Relaxed structures from a DFT study of F on O's site in amorphous InGaZnO4 (cooled at 3 K/ps)

They can include metastable forms and reference structures, such as a clean host or a free molecule. Learned potentials proposed many of the starting structures, and made any amorphous part.

A periodic cell (1 F, 24 Ga, 24 In, 95 O and 24 Zn atoms, charge +1), relaxed in r2SCAN:
168
Lattice="12.8569 0 0 0 12.8569 0 0 0 12.8569" pbc="T T T"
Ga 9.593 7.396 0.149
O 3.895 12.659 0.085
In 8.116 2.993 0.221
Ga 2.597 6.048 0.157
O 9.813 9.176 0.244
Ga 2.564 1.164 0.252
Zn 2.441 11.127 0.316
O 1.187 12.667 0.389
Zn 10.296 0.018 0.562
O 6.482 4.488 0.737
O 6.684 9.304 0.678
O 10.923 6.332 0.889
Zn 12.723 6.923 0.853
O 3.798 7.117 0.949
Zn 4.34 8.975 0.931
In 5.638 0.591 1.048
Ga 4.726 4.034 1.01
O 8 6.865 1.024
O 0.128 8.812 1.117
O 4.214 2.203 1.242
Zn 0.366 3.563 1.17
Zn 7.577 10.954 1.331
O 1.211 5.437 1.35
In 11.128 10.161 1.526
O 7.251 1.74 1.685
O 1.569 2.074 1.725
O 9.388 3.98 1.731
O 9.333 11.627 1.768
O 2.869 10.163 1.972
O 11.355 0.76 2.055
Ga 6.837 8.135 2.181
O 6.096 11.819 2.231
Zn 10.497 2.432 2.333
In 0.465 0.198 2.365
In 7.777 5.217 2.42
Ga 10.834 5.288 2.45
O 3.929 4.599 2.56
O 11.919 3.77 2.735
O 5.092 8.806 2.768
In 1.28 9.172 2.857
O 0.109 11.022 2.916
In 3.075 2.611 3.112
In 4.232 6.768 3.057
Ga 1.293 5.74 3.16
O 6.351 6.55 3.16
O 8.098 8.971 3.241
In 4.486 10.944 3.165
Ga 7.444 2.165 3.43
O 2.201 7.306 3.413
Zn 9.591 12.612 3.421
O 12.369 6.255 3.472
O 10.918 9.4 3.46
O 9.517 6.049 3.556
O 3.43 12.735 3.568
O 9.219 1.729 3.773
Zn 9.734 7.994 3.83
O 7.113 3.902 3.919
O 1.667 4.186 4.099
O 0.881 0.839 4.396
O 6.366 1.208 4.549
Zn 12.697 3.855 4.737
Ga 7.677 9.989 4.675
In 11.975 10.579 4.829
O 8.422 11.684 4.8
O 11.012 12.484 4.81
O 5.887 10.672 4.863
Zn 6.172 5.307 4.962
O 0.519 8.842 4.987
O 3.765 2.636 5.056
O 4.293 5.964 5.087
In 2.409 12.479 5.325
Zn 9.609 2.549 5.434
In 12.452 7.024 5.442
Ga 12.262 0.78 5.463
Zn 3.086 4.425 5.468
O 3.165 10.336 5.459
Zn 9.438 5.859 5.572
Ga 5.434 2.287 5.724
O 11.674 2.534 5.663
O 10.48 7.52 5.75
In 6.678 12.385 5.878
O 7.539 6.222 6.139
O 8.085 9.066 6.207
O 0.77 11.249 6.179
O 0.06 5.207 6.268
O 5.256 8.287 6.315
Ga 1.677 9.533 6.314
Ga 4.778 10.019 6.276
O 9.474 4.148 6.429
Zn 9.722 12.115 6.426
O 5.857 3.9 6.523
Ga 4.073 6.808 6.744
O 11.005 10.616 6.801
O 9.55 1.276 7.002
Ga 6.902 7.757 7.011
O 2.539 7.911 6.963
Zn 9.909 8.991 7.021
O 5.907 1.094 7.081
O 2.881 0.384 7.166
O 12.298 0.421 7.319
O 3.06 5.056 7.335
In 7.71 4.547 7.519
O 5.385 11.201 7.51
O 8.069 11.915 7.504
In 11.236 2.33 7.814
F 0.489 9.451 7.901
Zn 1.315 0.995 8.048
O 5.486 6.373 7.968
Ga 12.383 11.374 8.002
Zn 4.618 3.92 8.06
In 1.077 4.885 8.088
In 7.906 1.033 8.339
O 0.415 2.757 8.448
In 4.503 0.372 8.537
O 7.318 8.419 8.705
O 7.467 2.972 8.797
Ga 2.172 7.884 8.816
O 10.218 8.34 8.807
O 0.691 6.847 8.861
In 7.044 10.685 8.905
O 3.853 2.379 8.977
O 8.652 5.701 8.965
O 2.856 9.56 9.152
O 1.006 12.195 9.166
Ga 8.747 7.445 9.423
Zn 11.801 7.474 9.482
O 6.388 12.817 9.555
O 10.563 2.962 9.685
O 11.516 11.193 9.658
Ga 5.162 6.38 9.79
Ga 2.293 11.105 9.867
O 5.168 4.529 9.997
O 3.499 7.176 9.967
O 8.874 0.562 10.229
O 1.55 4.493 10.161
Zn 9.815 4.731 10.242
O 11.526 5.653 10.222
O 3.755 12.145 10.206
Zn 6.808 3.513 10.485
O 5.714 10.071 10.463
Zn 4.139 8.913 10.592
O 8.408 10.308 10.551
In 0.371 2.669 10.661
In 3.419 3.479 10.693
Ga 10.234 1.591 10.881
O 12.003 1.071 10.977
In 10.385 9.958 10.966
Ga 7.253 0.428 11.122
O 11.826 8.48 11.139
Ga 0.208 5.47 11.156
O 6.042 7.116 11.217
In 12.733 12.044 11.231
O 8.76 7.416 11.304
O 2.194 1.996 11.52
O 8.301 4.413 11.503
O 1.383 10.574 11.457
In 7.173 8.946 11.563
Ga 4.883 11.483 11.567
O 6.624 2.034 11.786
O 1.171 6.833 12.026
Zn 0.583 8.892 11.985
O 12.695 3.959 12.229
Zn 7.169 5.896 12.219
O 3.904 9.989 12.239
O 6.524 12.122 12.351
O 3.575 4.574 12.484
O 9.698 1.673 12.632
O 11.266 11.376 12.569

A periodic cell (1 F, 24 Ga, 24 In, 95 O and 24 Zn atoms, charge +1), relaxed in HSE06:
168
Lattice="12.8569 0 0 0 12.8569 0 0 0 12.8569" pbc="T T T"
Ga 9.591 7.397 0.144
O 3.923 12.691 0.073
In 8.124 2.992 0.215
Ga 2.589 6.042 0.165
O 9.853 9.167 0.229
Ga 2.585 1.191 0.291
Zn 2.456 11.165 0.33
O 1.242 12.702 0.48
Zn 10.341 0.035 0.572
O 6.489 4.491 0.726
O 6.728 9.308 0.661
Zn 12.721 6.929 0.841
O 10.921 6.338 0.887
O 3.791 7.113 0.943
Zn 4.296 8.972 0.921
In 5.648 0.599 1.046
Ga 4.738 4.046 0.99
O 8.005 6.868 1.013
O 0.128 8.818 1.123
Zn 0.358 3.579 1.182
O 4.224 2.219 1.259
Zn 7.59 10.97 1.317
O 1.207 5.45 1.364
In 11.131 10.167 1.513
O 7.245 1.755 1.68
O 9.373 3.983 1.729
O 1.583 2.12 1.757
O 9.358 11.636 1.764
O 2.876 10.153 1.966
O 11.394 0.787 2.052
Ga 6.842 8.147 2.164
O 6.101 11.825 2.215
In 0.484 0.205 2.399
Zn 10.497 2.437 2.355
In 7.764 5.225 2.404
Ga 10.813 5.29 2.437
O 3.936 4.642 2.527
O 11.902 3.79 2.745
O 5.099 8.816 2.741
In 1.283 9.191 2.853
O 0.126 11.02 2.937
In 4.234 6.79 3.049
In 3.069 2.732 3.091
O 6.343 6.562 3.13
Ga 1.283 5.777 3.166
O 8.085 8.977 3.247
In 4.515 10.926 3.152
Ga 7.447 2.179 3.423
O 2.206 7.333 3.392
O 10.921 9.418 3.44
Zn 9.574 12.604 3.433
O 9.502 6.064 3.527
O 12.361 6.255 3.49
O 3.457 12.632 3.645
O 9.217 1.732 3.773
Zn 9.735 8.011 3.811
O 7.089 3.914 3.884
O 1.664 4.231 4.11
O 0.888 0.79 4.421
O 6.401 1.218 4.563
Ga 7.661 9.983 4.685
Zn 12.685 3.884 4.751
In 11.976 10.572 4.82
O 8.403 11.677 4.808
O 11.012 12.477 4.808
O 5.878 10.665 4.875
O 3.783 2.659 5.009
Zn 6.162 5.303 4.958
O 0.51 8.823 4.996
O 4.288 5.981 5.082
In 12.427 7.021 5.445
In 2.405 12.427 5.36
Ga 12.259 0.771 5.463
Zn 9.628 2.525 5.454
Zn 3.096 4.432 5.476
Zn 9.396 5.87 5.534
O 3.139 10.307 5.543
Ga 5.43 2.281 5.71
O 11.693 2.527 5.685
O 10.467 7.515 5.725
In 6.664 12.381 5.88
O 7.513 6.222 6.145
O 8.075 9.056 6.205
O 0.744 11.215 6.214
O 0.054 5.226 6.29
O 5.247 8.287 6.335
Ga 1.654 9.489 6.341
Ga 4.773 10.016 6.294
O 9.431 4.157 6.372
Zn 9.71 12.1 6.423
O 5.854 3.89 6.516
Ga 4.071 6.805 6.749
O 10.991 10.6 6.774
O 9.565 1.267 7.021
Ga 6.892 7.757 7.013
O 2.533 7.881 7
Zn 9.904 8.971 7.013
O 5.883 1.08 7.064
O 2.88 0.379 7.174
O 12.303 0.405 7.314
O 3.052 5.032 7.339
In 7.715 4.536 7.502
O 5.397 11.189 7.518
O 8.053 11.924 7.503
In 11.264 2.276 7.837
F 0.456 9.394 7.898
O 5.464 6.366 7.975
Ga 12.381 11.346 7.962
Zn 1.312 0.973 8.056
Zn 4.629 3.919 8.068
In 1.083 4.869 8.091
In 7.909 1.03 8.337
In 4.504 0.38 8.538
O 0.417 2.739 8.476
O 7.317 8.417 8.7
O 7.447 2.962 8.766
Ga 2.174 7.852 8.847
O 10.21 8.292 8.783
O 0.704 6.804 8.907
In 7.041 10.691 8.906
O 3.872 2.376 8.996
O 8.625 5.686 8.964
O 2.804 9.544 9.196
O 0.994 12.167 9.165
Ga 8.735 7.43 9.416
Zn 11.801 7.462 9.487
O 6.39 12.827 9.548
O 11.48 11.181 9.606
O 10.541 2.946 9.66
Ga 5.162 6.373 9.796
Ga 2.292 11.109 9.892
O 5.168 4.528 10.01
O 3.515 7.181 9.987
O 8.871 0.571 10.224
O 1.557 4.47 10.157
Zn 9.817 4.725 10.226
O 3.765 12.135 10.191
O 11.519 5.658 10.257
Zn 6.824 3.511 10.467
O 5.725 10.079 10.466
O 8.412 10.287 10.534
Zn 4.143 8.933 10.583
In 0.404 2.649 10.689
In 3.425 3.478 10.694
Ga 10.233 1.597 10.876
O 12.007 1.07 10.959
In 10.377 9.949 10.955
Ga 7.251 0.442 11.113
Ga 0.223 5.46 11.141
O 11.855 8.532 11.098
In 12.68 12.02 11.146
O 6.066 7.115 11.201
O 8.77 7.428 11.296
O 2.217 2.005 11.547
O 8.307 4.405 11.501
In 7.172 8.941 11.549
O 1.365 10.63 11.484
Ga 4.89 11.497 11.567
O 6.643 2.043 11.78
O 1.164 6.82 12.034
Zn 0.577 8.926 12.004
O 12.72 3.952 12.223
Zn 7.185 5.895 12.211
O 3.905 10.012 12.232
O 6.528 12.14 12.34
O 3.573 4.577 12.48
O 11.277 11.38 12.549
O 9.702 1.675 12.623

A periodic cell (1 F, 24 Ga, 24 In, 95 O and 24 Zn atoms, charge -1), relaxed in r2SCAN:
168
Lattice="12.8569 0 0 0 12.8569 0 0 0 12.8569" pbc="T T T"
In 8.046 2.987 0.122
Ga 9.476 7.345 0.079
O 3.876 12.627 0.093
O 9.842 9.11 0.207
Ga 2.562 1.084 0.314
Ga 2.495 6.004 0.277
Zn 12.358 7.709 0.312
O 10.917 6.265 0.524
O 1.007 9.264 0.45
Zn 2.245 10.901 0.485
O 1.192 12.561 0.52
Zn 10.222 12.853 0.526
O 6.486 9.273 0.635
O 6.439 4.481 0.709
O 7.904 6.859 0.933
O 3.779 7.093 0.923
In 5.622 0.576 1.024
Ga 4.682 4.014 1.044
Zn 4.284 8.982 0.953
O 4.209 2.179 1.243
Zn 0.452 3.521 1.234
O 1.228 5.317 1.456
O 7.246 1.75 1.632
O 9.303 3.976 1.587
Zn 7.523 10.834 1.61
O 1.569 1.996 1.74
In 10.909 10.14 1.708
O 9.313 11.639 1.804
O 11.296 0.756 2.032
Ga 10.719 5.203 2.035
Ga 6.719 8.189 2.212
O 12.045 8.275 2.177
O 6.04 11.849 2.235
Zn 10.504 2.465 2.265
O 2.793 10.284 2.258
In 0.384 0.14 2.406
In 7.766 5.29 2.372
O 11.858 3.857 2.581
O 3.997 4.559 2.638
In 1.147 9.047 2.626
O 4.984 8.786 2.784
O 12.702 10.929 2.815
O 7.951 9.318 2.892
In 4.185 6.74 3.05
In 3.076 2.46 3.175
Ga 1.213 5.746 3.23
O 6.355 6.593 3.169
O 9.704 6.099 3.349
In 4.476 10.985 3.25
Ga 7.471 2.234 3.359
O 2.169 7.303 3.36
Zn 9.721 12.734 3.394
O 3.49 0.124 3.504
O 9.251 1.817 3.718
Zn 11.03 7.616 3.754
O 7.178 3.97 3.865
O 10.427 9.576 3.908
O 1.656 4.152 4.146
O 12.475 6.061 4.127
O 0.902 0.888 4.336
Ga 8.639 9.879 4.448
O 6.463 1.268 4.517
O 8.6 11.718 4.741
Zn 12.618 4.061 4.816
O 11.087 12.523 4.811
Zn 6.162 5.296 4.938
In 12.012 10.582 4.862
O 5.821 10.809 4.87
O 3.826 2.68 5.084
O 4.299 5.995 5.111
O 0.458 8.746 5.074
In 2.487 12.554 5.243
Zn 9.64 2.58 5.413
Zn 9.53 5.922 5.393
O 3.252 10.408 5.404
Ga 12.324 0.821 5.457
Zn 3.077 4.442 5.466
O 11.694 2.562 5.636
Ga 5.466 2.247 5.733
In 6.832 12.354 5.69
O 10.747 7.407 5.883
O 0.855 11.317 5.865
O 7.613 6.269 6.01
In 12.759 6.941 6.13
O 8.385 9.074 6.068
Ga 1.729 9.624 6.118
Ga 4.859 10.046 6.239
O 9.487 4.221 6.317
O 5.387 8.305 6.283
Zn 9.788 12.164 6.447
O 5.917 3.878 6.497
O 0.036 4.943 6.608
Ga 4.195 6.855 6.769
Ga 7.113 7.89 6.774
O 11.083 10.66 6.877
O 2.976 0.579 7.017
O 5.945 0.981 7.009
O 9.561 1.31 6.988
O 2.736 8.109 6.985
Zn 10.125 8.922 7.04
O 12.277 0.441 7.301
In 7.752 4.626 7.442
O 3.095 5.058 7.361
O 8.063 11.893 7.444
F 0.649 9.478 7.744
O 5.26 11.061 7.679
In 11.293 2.366 7.79
O 5.562 6.253 7.931
Zn 1.36 0.952 7.955
Zn 4.656 3.912 8.054
Ga 12.368 11.404 8.089
In 7.863 1.035 8.264
In 1.2 4.746 8.258
In 4.487 0.263 8.464
O 0.597 6.922 8.458
O 7.395 8.458 8.534
O 0.486 2.624 8.553
O 1.213 11.973 8.624
O 7.522 3.015 8.713
Ga 2.078 7.997 8.717
O 8.751 5.742 8.89
O 10.312 8.366 8.899
In 6.999 10.687 8.9
O 3.947 2.345 9.017
Ga 8.754 7.491 9.364
O 6.37 12.803 9.496
Zn 11.834 7.383 9.582
O 10.607 2.924 9.688
Ga 5.15 6.381 9.712
O 3.526 7.278 9.718
O 11.622 11.135 9.761
O 5.131 4.545 10.031
O 2.125 9.393 9.973
Ga 2.007 11.327 10.13
O 3.695 12.048 10.142
O 8.832 0.562 10.169
Zn 9.807 4.7 10.197
O 1.529 4.436 10.289
O 11.57 5.59 10.265
Zn 6.791 3.515 10.379
O 5.624 10.041 10.495
O 8.402 10.281 10.523
In 0.382 2.505 10.714
Zn 4.055 8.892 10.666
Ga 10.242 1.51 10.843
In 3.447 3.409 10.753
O 11.983 0.917 11.005
In 10.411 9.924 10.997
Ga 7.204 0.419 11.069
O 5.985 7.139 11.151
O 8.706 7.472 11.228
O 11.985 8.453 11.254
O 8.25 4.448 11.433
Ga 0.114 5.292 11.377
Zn 1.065 8.784 11.471
In 12.823 11.921 11.513
O 2.215 1.902 11.557
In 7.126 8.977 11.574
Ga 4.765 11.486 11.596
O 6.585 2.05 11.686
O 1.12 6.704 12.03
Zn 7.024 5.872 12.182
O 12.619 3.741 12.295
O 3.728 10.01 12.282
O 6.439 12.143 12.285
O 3.518 4.545 12.53
O 9.643 1.646 12.58
O 11.194 11.326 12.633

A periodic cell (1 F, 24 Ga, 24 In, 95 O and 24 Zn atoms, charge -1), relaxed in HSE06:
168
Lattice="12.8569 0 0 0 12.8569 0 0 0 12.8569" pbc="T T T"
In 8.04 2.988 0.118
Ga 9.479 7.351 0.075
O 3.875 12.652 0.096
O 9.855 9.11 0.216
Ga 2.541 1.075 0.315
Ga 2.497 5.986 0.271
Zn 12.372 7.693 0.317
O 10.911 6.271 0.526
O 1.063 9.237 0.47
Zn 2.27 10.89 0.542
O 1.188 12.551 0.531
Zn 10.228 12.855 0.537
O 6.512 9.246 0.608
O 6.434 4.483 0.709
Zn 4.401 8.909 0.834
O 7.914 6.856 0.925
O 3.795 7.065 0.898
In 5.62 0.588 1.024
Ga 4.679 4.02 1.054
Zn 0.464 3.517 1.241
O 4.23 2.188 1.274
O 1.239 5.311 1.457
O 7.242 1.755 1.632
O 9.279 3.977 1.584
Zn 7.521 10.846 1.624
In 10.904 10.139 1.713
O 1.586 1.982 1.75
O 9.316 11.637 1.813
O 11.301 0.76 2.034
Ga 10.697 5.197 2.017
Ga 6.714 8.202 2.216
O 12.056 8.284 2.174
O 6.008 11.838 2.199
Zn 10.506 2.469 2.273
In 0.372 0.114 2.404
In 7.748 5.301 2.356
O 2.678 10.417 2.395
O 11.847 3.865 2.551
O 3.99 4.586 2.632
In 1.147 9.046 2.628
O 4.95 8.808 2.721
O 12.647 10.929 2.81
O 7.916 9.341 2.911
In 4.177 6.749 3.028
O 6.343 6.616 3.148
In 3.105 2.411 3.179
Ga 1.216 5.737 3.228
In 4.463 10.991 3.235
O 9.699 6.105 3.327
O 2.165 7.301 3.332
Ga 7.482 2.257 3.352
Zn 9.719 12.737 3.402
O 3.532 0.16 3.56
O 9.255 1.827 3.717
Zn 11.045 7.605 3.746
O 7.155 3.989 3.835
O 10.423 9.567 3.908
O 12.488 6.051 4.136
O 1.656 4.152 4.15
O 0.892 0.843 4.327
O 6.511 1.292 4.538
Ga 8.648 9.877 4.454
O 8.59 11.712 4.747
O 11.077 12.514 4.822
Zn 12.645 4.057 4.855
Zn 6.157 5.303 4.942
In 12.003 10.575 4.858
O 5.772 10.857 4.874
O 3.86 2.7 5.064
O 4.3 6.023 5.103
O 0.449 8.729 5.099
In 2.484 12.527 5.244
Zn 9.667 2.558 5.431
Zn 3.099 4.451 5.443
Zn 9.504 5.934 5.365
Ga 12.328 0.797 5.457
O 3.235 10.413 5.464
Ga 5.484 2.255 5.733
O 11.717 2.543 5.666
In 6.831 12.364 5.684
O 0.841 11.305 5.842
O 10.745 7.397 5.87
O 7.596 6.277 6.024
In 12.741 6.93 6.127
O 8.384 9.067 6.064
Ga 1.712 9.619 6.133
O 9.453 4.227 6.263
O 5.391 8.332 6.279
Ga 4.854 10.067 6.254
O 5.924 3.884 6.503
Zn 9.781 12.152 6.453
O 0.027 4.955 6.633
Ga 4.196 6.883 6.755
Ga 7.105 7.9 6.781
O 11.083 10.653 6.878
O 2.975 0.557 7.015
O 5.943 0.977 7.002
O 9.572 1.304 7.008
O 2.737 8.105 7.004
Zn 10.128 8.909 7.033
O 12.281 0.418 7.301
O 3.081 5.033 7.35
In 7.77 4.615 7.426
O 8.048 11.904 7.441
O 5.271 11.058 7.7
In 11.316 2.308 7.813
F 0.646 9.477 7.753
O 5.526 6.286 7.933
Zn 1.366 0.93 7.957
Zn 4.646 3.921 8.052
Ga 12.354 11.389 8.103
In 7.862 1.036 8.262
In 1.206 4.741 8.254
In 4.491 0.266 8.459
O 0.606 6.914 8.475
O 7.408 8.466 8.533
O 0.489 2.604 8.568
O 1.197 11.958 8.627
O 7.519 3.012 8.694
Ga 2.082 7.984 8.73
O 8.735 5.733 8.889
O 10.317 8.332 8.881
In 7.006 10.701 8.906
O 3.961 2.339 9.029
Ga 8.758 7.482 9.356
O 6.37 12.814 9.49
Zn 11.837 7.377 9.599
O 10.598 2.906 9.672
Ga 5.136 6.388 9.716
O 3.526 7.296 9.745
O 11.604 11.13 9.769
O 5.121 4.552 10.026
O 2.122 9.396 9.974
Ga 1.999 11.329 10.131
O 3.691 12.044 10.135
O 8.823 0.572 10.165
Zn 9.809 4.691 10.185
O 1.535 4.423 10.274
O 11.571 5.585 10.283
Zn 6.796 3.526 10.362
O 5.637 10.057 10.503
O 8.411 10.271 10.518
Zn 4.05 8.949 10.623
In 0.397 2.487 10.718
In 3.448 3.404 10.749
Ga 10.238 1.508 10.842
O 11.98 0.918 11.003
In 10.413 9.929 11.018
Ga 7.195 0.442 11.059
O 6.01 7.135 11.134
O 8.725 7.486 11.22
O 11.989 8.464 11.265
O 8.25 4.441 11.432
Ga 0.126 5.274 11.368
Zn 1.064 8.796 11.484
In 7.135 8.965 11.542
In 12.815 11.923 11.516
O 2.22 1.904 11.561
Ga 4.759 11.511 11.598
O 6.592 2.068 11.677
O 1.118 6.685 12.033
Zn 7.032 5.868 12.183
O 12.65 3.724 12.285
O 3.741 10.034 12.294
O 6.423 12.177 12.274
O 3.518 4.525 12.526
O 9.628 1.639 12.571
O 11.194 11.326 12.632

A periodic cell (24 Ga, 24 In, 96 O and 24 Zn atoms), relaxed in r2SCAN:
168
Lattice="12.8569 0 0 0 12.8569 0 0 0 12.8569" pbc="T T T"
Ga 9.389 7.337 0.121
In 7.957 2.993 0.158
Ga 2.531 1.204 0.283
Ga 2.448 6.027 0.295
Zn 12.25 7.566 0.273
O 9.803 9.086 0.267
Zn 2.323 11.118 0.427
O 1.107 12.783 0.445
Zn 10.103 0.035 0.577
O 10.816 6.244 0.604
O 6.377 4.481 0.708
O 6.449 9.254 0.661
In 5.539 0.55 0.964
Ga 4.624 4.008 1.009
O 7.823 6.837 0.955
O 3.699 7.118 0.981
Zn 4.254 8.998 0.989
O 4.14 2.171 1.168
Zn 0.373 3.602 1.269
O 1.168 5.389 1.484
O 7.154 1.726 1.643
O 9.241 3.963 1.648
In 10.939 10.226 1.633
O 1.529 2.116 1.737
Zn 7.475 10.833 1.661
O 9.258 11.647 1.868
O 12.248 8.42 1.992
O 11.249 0.762 2.066
Ga 10.642 5.184 2.116
O 2.701 10.237 2.141
Ga 6.656 8.188 2.241
O 5.922 11.81 2.157
Zn 10.457 2.463 2.303
In 0.379 0.249 2.407
In 7.691 5.28 2.394
O 3.95 4.523 2.627
O 11.814 3.873 2.69
O 4.918 8.797 2.825
O 12.676 11.013 2.806
In 1.144 9.147 2.93
O 7.903 9.301 2.905
In 4.134 6.741 3.086
In 3.008 2.561 3.162
O 6.289 6.592 3.195
In 4.378 10.99 3.234
Ga 1.149 5.814 3.257
O 3.417 0.134 3.398
Ga 7.427 2.206 3.369
O 9.648 6.154 3.369
Zn 9.697 12.749 3.44
O 2.145 7.345 3.473
Zn 11.016 7.649 3.676
O 9.206 1.817 3.756
O 7.068 3.94 3.849
O 10.431 9.539 3.83
O 12.426 6.269 4.073
O 1.621 4.218 4.156
O 0.911 1.134 4.317
Ga 8.63 9.856 4.433
O 6.42 1.224 4.522
In 11.906 10.644 4.842
O 5.769 10.819 4.805
O 8.587 11.684 4.771
Zn 12.672 3.884 4.877
O 11.047 12.584 4.895
Zn 6.134 5.3 4.957
O 4.245 5.943 5.117
O 3.704 2.537 5.155
O 0.475 8.955 5.187
In 2.56 12.841 5.231
Zn 9.547 5.944 5.406
O 3.203 10.536 5.381
Zn 9.733 2.514 5.45
Zn 3.022 4.403 5.524
O 0.78 11.654 5.542
Ga 12.483 0.644 5.57
Ga 5.451 2.251 5.705
In 6.784 12.301 5.731
O 11.77 2.424 5.788
O 10.743 7.439 5.906
O 7.6 6.247 6.016
In 12.763 7.015 6.097
O 8.365 9.059 6.053
O 5.378 8.297 6.173
Ga 1.651 10.019 6.205
Ga 4.813 10.03 6.17
O 9.484 4.205 6.256
O 5.874 3.872 6.478
O 0.045 4.996 6.52
Zn 9.753 12.141 6.474
Ga 4.162 6.9 6.72
Ga 7.082 7.877 6.747
O 11.083 10.632 6.903
O 5.885 0.983 6.999
O 9.564 1.272 7.046
O 2.771 8.162 7.013
Zn 10.076 8.912 7.053
O 2.759 0.198 7.269
In 7.773 4.582 7.409
O 3.014 5.026 7.386
O 12.35 0.313 7.479
O 8.045 11.88 7.468
O 5.3 11.058 7.579
In 11.282 2.247 7.884
O 5.488 6.279 7.9
O 1.09 10.419 7.918
Zn 4.615 3.93 8.025
In 1.094 4.755 8.237
Ga 12.283 11.376 8.22
Zn 1.336 0.948 8.292
In 7.849 1.012 8.286
O 0.53 7.063 8.363
In 4.497 0.327 8.482
O 7.345 8.434 8.509
O 0.419 2.658 8.635
O 7.475 2.992 8.687
Ga 2.154 7.896 8.714
O 8.692 5.724 8.903
O 10.233 8.361 8.905
In 6.95 10.641 8.885
O 3.841 2.36 8.957
Ga 8.682 7.477 9.378
Ga 2.154 11.081 9.38
Zn 11.741 7.36 9.521
O 6.34 12.792 9.487
O 10.519 2.918 9.713
Ga 5.134 6.357 9.689
O 0.99 12.443 9.707
O 3.459 7.135 9.819
O 11.636 10.99 9.873
O 5.132 4.517 9.996
O 2.164 9.299 9.962
O 3.689 11.883 9.965
O 8.791 0.55 10.207
Zn 9.772 4.701 10.198
O 11.581 5.554 10.181
O 1.498 4.536 10.263
Zn 6.791 3.496 10.373
O 5.574 9.961 10.441
O 8.341 10.258 10.529
In 3.392 3.497 10.695
In 0.315 2.516 10.793
Zn 4.028 8.746 10.79
Ga 10.15 1.549 10.91
Ga 7.152 0.4 11.074
O 11.874 0.978 11.119
In 10.321 9.892 11.084
O 5.923 7.126 11.151
Ga 0.112 5.344 11.335
O 8.645 7.465 11.252
O 11.822 8.305 11.289
Zn 0.847 8.8 11.314
O 2.198 2.02 11.533
O 8.213 4.439 11.45
Ga 4.702 11.413 11.502
In 12.746 11.975 11.548
In 7.059 8.977 11.593
O 6.534 2.035 11.684
O 1.06 6.798 12.077
Zn 6.98 5.867 12.178
O 6.34 12.111 12.236
O 12.598 3.836 12.315
O 3.761 9.963 12.293
O 0.835 10.305 12.387
O 3.471 4.599 12.513
O 9.555 1.687 12.641
O 11.011 11.388 12.614
O 3.763 12.624 12.836
